Relaxed structures: C2/m Zn2V2O7(021) on P-3m1 SnS2(0001)

2 cells of Zn2V2O7(021) on 7 of SnS2(0001), with [100] along [1-100]; the film is strained by +2.5% and −4.0% in the plane and +1.4% along its normal. The learned potential PET-MAD placed the film on the substrate, for up to three pairs of terminations. DFT then relaxed up to 6 Å on each side of the interface, with the rest of the substrate held and the rest of the film rigid, and the same atoms of each slab alone.

The interface (84 O, 56 S, 28 Sn, 24 V and 24 Zn atoms), relaxed in r2SCAN+rVV10:
216
Lattice="0 6.3461 0 -12.8238 -3.1731 0 0 0 56" pbc="T T F"
S -10.99 -2.113 6.692
S -12.822 1.06 6.692
S -9.158 1.06 6.692
S -5.494 1.06 6.692
S -1.83 1.06 6.692
S -7.326 4.233 6.692
S -3.662 4.233 6.692
Sn -12.822 -3.17 8.156
Sn -10.99 0.003 8.156
Sn -7.326 0.003 8.156
Sn -3.662 0.003 8.156
Sn -9.158 3.176 8.156
Sn -5.494 3.176 8.156
Sn -1.83 3.176 8.156
S -9.16 -1.055 9.62
S -5.496 -1.055 9.62
S -10.992 2.118 9.62
S -7.328 2.118 9.62
S -3.664 2.118 9.62
S 0 2.118 9.62
S -1.832 5.292 9.62
S -10.992 -2.115 12.617
S -9.16 1.058 12.617
S -5.496 1.058 12.617
S -1.832 1.058 12.617
S -7.328 4.231 12.617
S -3.664 4.231 12.617
S 0 4.231 12.617
Sn -10.992 0 14.08
Sn -7.328 0 14.08
Sn -3.664 0 14.08
Sn 0 0 14.08
Sn -9.16 3.173 14.08
Sn -5.496 3.173 14.08
Sn -1.832 3.173 14.08
S -9.16 -1.058 15.544
S -5.496 -1.058 15.544
S -10.992 2.115 15.544
S -7.328 2.115 15.544
S -3.664 2.115 15.544
S 0 2.115 15.544
S -1.832 5.288 15.544
S -10.992 -2.115 18.545
S -9.16 1.058 18.545
S -5.496 1.058 18.545
S -1.832 1.058 18.545
S -7.328 4.231 18.545
S -3.664 4.231 18.545
S 0 4.231 18.545
Sn -10.992 0 20.009
Sn -7.328 0 20.009
Sn -3.664 0 20.009
Sn 0 0 20.009
Sn -9.16 3.173 20.009
Sn -5.496 3.173 20.009
Sn -1.832 3.173 20.009
S -9.16 -1.058 21.472
S -5.496 -1.058 21.472
S -10.992 2.115 21.472
S -7.328 2.115 21.472
S -3.664 2.115 21.472
S 0 2.115 21.472
S -1.832 5.288 21.472
S -1.81 1.02 24.428
S -10.956 -2.111 24.521
S -12.782 1.073 24.454
S -9.145 1.061 24.524
S -5.501 1.078 24.514
S -7.309 4.21 24.545
S -3.687 4.225 24.478
Sn -3.645 0 25.922
Sn -12.815 3.171 25.939
Sn -1.815 3.167 25.853
Sn -10.981 0.007 25.974
Sn -7.313 -0.007 25.979
Sn -9.147 3.168 26.008
Sn -5.476 3.167 26.029
S -5.461 -1.033 27.438
S -11.003 2.108 27.441
S -3.578 2.09 27.38
S -0.053 2.146 27.358
S -1.818 5.272 27.393
S -9.134 -1.046 27.46
S -7.328 2.096 27.472
O -11.313 -1.892 29.541
O -5.135 3.053 29.526
O -3.444 -0.468 30.822
O -9.839 1.129 30.807
O -6.014 0.79 30.874
O -12.419 2.344 30.884
V -11.926 -2.069 30.978
V -5.568 2.759 31.006
O -0.989 1.184 31.078
Zn -1.574 5.696 31.148
Zn -7.98 0.937 31.185
O -7.424 2.776 31.207
O -12.052 -0.297 31.575
V -4.9 -0.344 31.636
V -11.295 1.205 31.624
O -5.677 4.508 31.669
Zn -2.197 2.396 31.792
Zn -8.638 4.003 31.858
O -10.555 -2.464 32.036
O -4.121 2.337 31.961
O -1.706 4.21 32.444
O -8.157 -0.536 32.472
O -4.702 0.017 33.316
O -11.112 1.537 33.313
O -2.18 2.102 33.895
O -8.603 3.702 33.936
Zn -4.217 1.866 34.005
Zn -10.649 3.409 34.029
V -8.207 -0.462 34.225
V -1.788 4.298 34.192
O -12.167 -1.704 34.384
O -7.74 1.235 34.426
O -5.756 3.053 34.374
O -1.319 5.991 34.418
O -3.321 4.224 34.801
O -9.724 -0.537 34.862
V -0.954 1.289 34.868
V -7.362 2.872 34.87
Zn -4.967 -1.08 34.959
Zn -11.392 0.471 34.964
O -6.952 -1.15 35.24
O -0.557 3.598 35.233
O -4.33 0.807 35.747
O -10.742 2.393 35.747
O -1.19 1.386 36.551
O -7.602 2.973 36.551
O -11.386 0.216 37.048
O -4.974 4.976 37.048
Zn -6.99 -1.42 37.331
Zn -0.578 3.34 37.331
V -4.561 0.923 37.437
V -10.973 2.51 37.437
O -8.586 -0.281 37.558
O -2.175 4.478 37.558
O -10.581 -2.169 37.766
O -4.169 2.591 37.766
O -6.15 0.695 37.956
O -12.562 2.281 37.956
V -10.172 -0.504 38.084
V -3.76 4.255 38.084
Zn -1.324 0.259 38.185
Zn -7.736 1.845 38.185
O -3.339 0.208 38.465
O -9.751 1.795 38.465
O -0.71 2.218 38.972
O -7.122 3.804 38.972
O -10.394 -0.376 39.776
O -3.982 4.384 39.776
O -1.354 0.041 40.273
O -7.766 1.627 40.273
Zn -3.37 -0.009 40.556
Zn -9.782 1.578 40.556
V -0.94 2.334 40.662
V -7.352 3.921 40.662
O -4.966 1.13 40.783
O -11.378 2.716 40.783
O -6.961 -0.758 40.991
O -0.549 4.002 40.991
O -2.53 2.106 41.181
O -8.941 3.692 41.181
V -6.551 0.907 41.308
V -0.14 5.667 41.308
Zn -10.528 -1.503 41.41
Zn -4.116 3.257 41.41
O -12.542 -1.554 41.69
O -6.13 3.206 41.69
O -9.913 0.456 42.197
O -3.501 5.215 42.197
O -6.774 1.036 43.001
O -0.362 5.795 43.001
O -10.547 -1.751 43.501
O -4.135 3.009 43.501
Zn -12.539 -1.848 43.783
Zn -6.127 2.911 43.783
V -10.155 0.53 43.875
O -1.375 2.355 43.918
O -7.787 3.942 43.918
V -3.743 5.29 43.875
O -3.383 0.601 44.321
O -9.795 2.188 44.321
O -5.349 -1.22 44.362
O -11.761 0.366 44.362
V -2.902 2.281 44.525
V -9.314 3.868 44.525
O -8.902 -0.262 44.832
Zn -6.861 -0.006 44.756
O -2.49 4.498 44.832
Zn -0.449 4.753 44.756
O -12.778 -2.923 45.44
O -6.366 1.837 45.44
O -2.981 2.381 46.273
O -9.393 3.967 46.273
O -6.987 -0.504 46.79
O -0.576 4.256 46.79
Zn -8.902 -0.57 46.909
Zn -2.49 4.19 46.909
V -12.632 -2.578 47.136
V -6.22 2.182 47.136
O -11.886 -1.076 47.192
O -5.474 3.684 47.192
Zn -3.139 0.879 47.506
Zn -9.551 2.466 47.506
O -10.123 0.643 47.586
O -3.711 5.402 47.586
V -5.577 -0.897 47.817
V -11.989 0.689 47.817
O -1.281 0.685 47.914
O -5.107 1.052 47.899
O -7.693 2.272 47.914
O -11.519 2.639 47.899
O -6.06 -1.113 49.294
O -12.472 0.473 49.294

The strained slab of C2/m Zn2V2O7(021) alone (84 O, 24 V and 24 Zn atoms), relaxed in r2SCAN+rVV10:
132
Lattice="0 6.3461 0 -12.8238 -3.1731 0 0 0 33.6" pbc="T T F"
O -11.45 -1.818 6.879
O -5.038 2.941 6.879
O -3.392 -0.438 8.273
O -5.992 0.768 8.28
O -9.804 1.148 8.273
O -12.404 2.354 8.28
V -11.931 -2.038 8.357
V -5.519 2.722 8.357
O -0.969 1.19 8.576
O -7.381 2.776 8.576
Zn -7.947 0.945 8.663
Zn -1.535 5.705 8.663
V -4.871 -0.355 9.048
O -12.025 -0.274 8.996
V -11.283 1.231 9.048
O -5.613 4.485 8.996
Zn -2.195 2.393 9.263
Zn -8.607 3.979 9.263
O -10.528 -2.449 9.38
O -4.116 2.311 9.38
O -8.107 -0.562 9.897
O -1.696 4.198 9.897
O -4.727 -0.012 10.741
O -11.139 1.574 10.741
O -2.196 2.093 11.344
O -8.608 3.68 11.344
Zn -4.236 1.839 11.426
Zn -10.648 3.426 11.426
V -8.2 -0.469 11.645
V -1.788 4.291 11.645
O -12.171 -1.714 11.795
O -5.76 3.046 11.795
O -7.734 1.224 11.853
O -1.322 5.984 11.853
O -9.733 -0.542 12.248
O -3.321 4.218 12.249
V -0.953 1.282 12.296
V -7.364 2.869 12.296
Zn -4.971 -1.095 12.391
Zn -11.383 0.492 12.391
O -6.963 -1.173 12.669
O -0.551 3.586 12.669
O -4.327 0.796 13.174
O -10.739 2.382 13.174
O -1.187 1.375 13.978
O -7.599 2.962 13.978
O -11.383 0.205 14.475
O -4.971 4.964 14.475
Zn -6.987 -1.431 14.758
Zn -0.575 3.329 14.758
V -4.557 0.912 14.864
V -10.969 2.499 14.864
O -8.583 -0.292 14.985
O -2.171 4.467 14.985
O -10.578 -2.18 15.193
O -4.166 2.579 15.193
O -6.146 0.683 15.383
O -12.558 2.27 15.383
V -10.168 -0.515 15.51
V -3.756 4.244 15.51
Zn -1.321 0.248 15.612
Zn -7.733 1.834 15.612
O -3.335 0.197 15.892
O -9.747 1.784 15.892
O -0.706 2.207 16.399
O -7.118 3.793 16.399
O -10.39 -0.387 17.203
O -3.978 4.373 17.203
O -1.35 0.029 17.7
O -7.762 1.616 17.7
Zn -3.367 -0.02 17.983
Zn -9.778 1.567 17.983
V -0.937 2.323 18.089
V -7.349 3.91 18.089
O -4.963 1.119 18.21
O -11.375 2.705 18.21
O -6.958 -0.769 18.418
O -0.546 3.991 18.418
O -2.526 2.095 18.608
O -8.938 3.681 18.608
V -6.548 0.896 18.735
V -0.136 5.655 18.735
Zn -10.524 -1.514 18.837
Zn -4.112 3.245 18.837
O -12.539 -1.565 19.117
O -6.127 3.195 19.117
O -9.91 0.445 19.623
O -3.498 5.204 19.623
O -6.77 1.024 20.428
O -0.358 5.784 20.428
O -10.543 -1.762 20.928
O -4.131 2.998 20.928
Zn -12.536 -1.859 21.21
Zn -6.124 2.9 21.21
V -10.151 0.519 21.302
O -1.372 2.344 21.345
O -7.784 3.931 21.345
V -3.739 5.279 21.302
O -3.38 0.59 21.748
O -9.792 2.176 21.748
O -5.346 -1.232 21.789
O -11.758 0.355 21.789
V -2.899 2.27 21.952
V -9.311 3.857 21.952
Zn -6.858 -0.018 22.183
Zn -0.446 4.742 22.183
O -8.899 -0.273 22.258
O -2.487 4.487 22.258
O -12.774 -2.934 22.867
O -6.363 1.826 22.867
O -2.977 2.37 23.7
O -9.389 3.956 23.7
O -6.984 -0.515 24.217
O -0.572 4.245 24.217
Zn -8.899 -0.581 24.335
Zn -2.487 4.179 24.335
V -12.629 -2.589 24.562
O -11.882 -1.087 24.619
V -6.217 2.171 24.562
O -5.47 3.672 24.619
Zn -3.135 0.868 24.933
Zn -9.547 2.455 24.933
O -10.119 0.632 25.013
O -3.707 5.391 25.013
V -5.574 -0.908 25.243
V -11.986 0.678 25.243
O -1.278 0.674 25.341
O -5.103 1.041 25.326
O -7.69 2.261 25.341
O -11.515 2.627 25.326
O -6.056 -1.124 26.721
O -12.469 0.462 26.721
